Relaxed crystal structures

LiCu2Au (P4/nmm), relaxed in r2SCAN:
{"group": "P4/nmm", "origin": 2, "cell": {"a": 3.735, "c": 7.692}, "sites": [["Au", "2c", 0.25, 0.25, 0.2494], ["Cu", "2a", 0.75, 0.25, 0], ["Li", "2b", 0.75, 0.25, 0.5], ["Cu", "2c", 0.25, 0.25, 0.7699]]}

LiPdCuAu (P4/nmm), relaxed in r2SCAN:
{"group": "P4/nmm", "origin": 2, "cell": {"a": 4.011, "c": 6.929}, "sites": [["Au", "2c", 0.25, 0.25, 0.2492], ["Cu", "2a", 0.75, 0.25, 0], ["Li", "2b", 0.75, 0.25, 0.5], ["Pd", "2c", 0.25, 0.25, 0.7546]]}

LiPdCuBe (P4/nmm), relaxed in PBEsol:
{"group": "P4/nmm", "origin": 2, "cell": {"a": 3.718, "c": 6.774}, "sites": [["Cu", "2c", 0.25, 0.25, 0.2103], ["Be", "2a", 0.75, 0.25, 0], ["Li", "2b", 0.75, 0.25, 0.5], ["Pd", "2c", 0.25, 0.25, 0.7914]]}

PdPtCuBe (P4/nmm), relaxed in r2SCAN:
{"group": "P4/nmm", "origin": 2, "cell": {"a": 3.961, "c": 6.256}, "sites": [["Pt", "2c", 0.25, 0.25, 0.2216], ["Be", "2a", 0.75, 0.25, 0], ["Cu", "2b", 0.75, 0.25, 0.5], ["Pd", "2c", 0.25, 0.25, 0.7748]]}

PdPtCuGa (P4/nmm), relaxed in PBEsol:
{"group": "P4/nmm", "origin": 2, "cell": {"a": 4.053, "c": 6.652}, "sites": [["Pt", "2c", 0.25, 0.25, 0.2433], ["Ga", "2a", 0.75, 0.25, 0], ["Cu", "2b", 0.75, 0.25, 0.5], ["Pd", "2c", 0.25, 0.25, 0.7503]]}

PdPtCuGa (P4/nmm), relaxed in r2SCAN:
{"group": "P4/nmm", "origin": 2, "cell": {"a": 4.015, "c": 6.848}, "sites": [["Ga", "2c", 0.25, 0.25, 0.2513], ["Pt", "2a", 0.75, 0.25, 0], ["Pd", "2b", 0.75, 0.25, 0.5], ["Cu", "2c", 0.25, 0.25, 0.7483]]}

IrPtCuBe (P4/nmm), relaxed in PBEsol:
{"group": "P4/nmm", "origin": 2, "cell": {"a": 3.951, "c": 6.136}, "sites": [["Pt", "2c", 0.25, 0.25, 0.2201], ["Be", "2a", 0.75, 0.25, 0], ["Cu", "2b", 0.75, 0.25, 0.5], ["Ir", "2c", 0.25, 0.25, 0.774]]}

LiPdPtCu (P4/nmm), relaxed in r2SCAN:
{"group": "P4/nmm", "origin": 2, "cell": {"a": 4.207, "c": 5.908}, "sites": [["Pt", "2c", 0.25, 0.25, 0.2519], ["Li", "2a", 0.75, 0.25, 0], ["Cu", "2b", 0.75, 0.25, 0.5], ["Pd", "2c", 0.25, 0.25, 0.7599]]}

MgPdCuBe (P4/nmm), relaxed in PBEsol:
{"group": "P4/nmm", "origin": 2, "cell": {"a": 3.94, "c": 6.557}, "sites": [["Cu", "2c", 0.25, 0.25, 0.202], ["Be", "2a", 0.75, 0.25, 0], ["Mg", "2b", 0.75, 0.25, 0.5], ["Pd", "2c", 0.25, 0.25, 0.7962]]}

NiPtCuGa (P4/nmm), relaxed in r2SCAN:
{"group": "P4/nmm", "origin": 2, "cell": {"a": 3.955, "c": 6.464}, "sites": [["Ga", "2c", 0.25, 0.25, 0.2714], ["Pt", "2a", 0.75, 0.25, 0], ["Ni", "2b", 0.75, 0.25, 0.5], ["Cu", "2c", 0.25, 0.25, 0.7277]]}

NiPtCuGa (Pmmm), relaxed in r2SCAN:
{"group": "Pmmm", "cell": {"a": 3.777, "b": 3.785, "c": 3.561}, "sites": [["Ni", "1a", 0, 0, 0], ["Pt", "1f", 0.5, 0.5, 0], ["Ga", "1d", 0.5, 0, 0.5], ["Cu", "1g", 0, 0.5, 0.5]]}

NiPtCuGa (P4/nmm), relaxed in PBEsol:
{"group": "P4/nmm", "origin": 2, "cell": {"a": 3.874, "c": 6.74}, "sites": [["Pt", "2c", 0.25, 0.25, 0.2459], ["Ga", "2a", 0.75, 0.25, 0], ["Cu", "2b", 0.75, 0.25, 0.5], ["Ni", "2c", 0.25, 0.25, 0.7481]]}

NiPtCuAl (P4/nmm), relaxed in r2SCAN:
{"group": "P4/nmm", "origin": 2, "cell": {"a": 3.906, "c": 6.627}, "sites": [["Pt", "2c", 0.25, 0.25, 0.24], ["Al", "2a", 0.75, 0.25, 0], ["Cu", "2b", 0.75, 0.25, 0.5], ["Ni", "2c", 0.25, 0.25, 0.7503]]}

NiPtCuAl (Pmmm), relaxed in r2SCAN:
{"group": "Pmmm", "cell": {"a": 3.805, "b": 3.758, "c": 3.513}, "sites": [["Ni", "1a", 0, 0, 0], ["Pt", "1f", 0.5, 0.5, 0], ["Al", "1d", 0.5, 0, 0.5], ["Cu", "1g", 0, 0.5, 0.5]]}
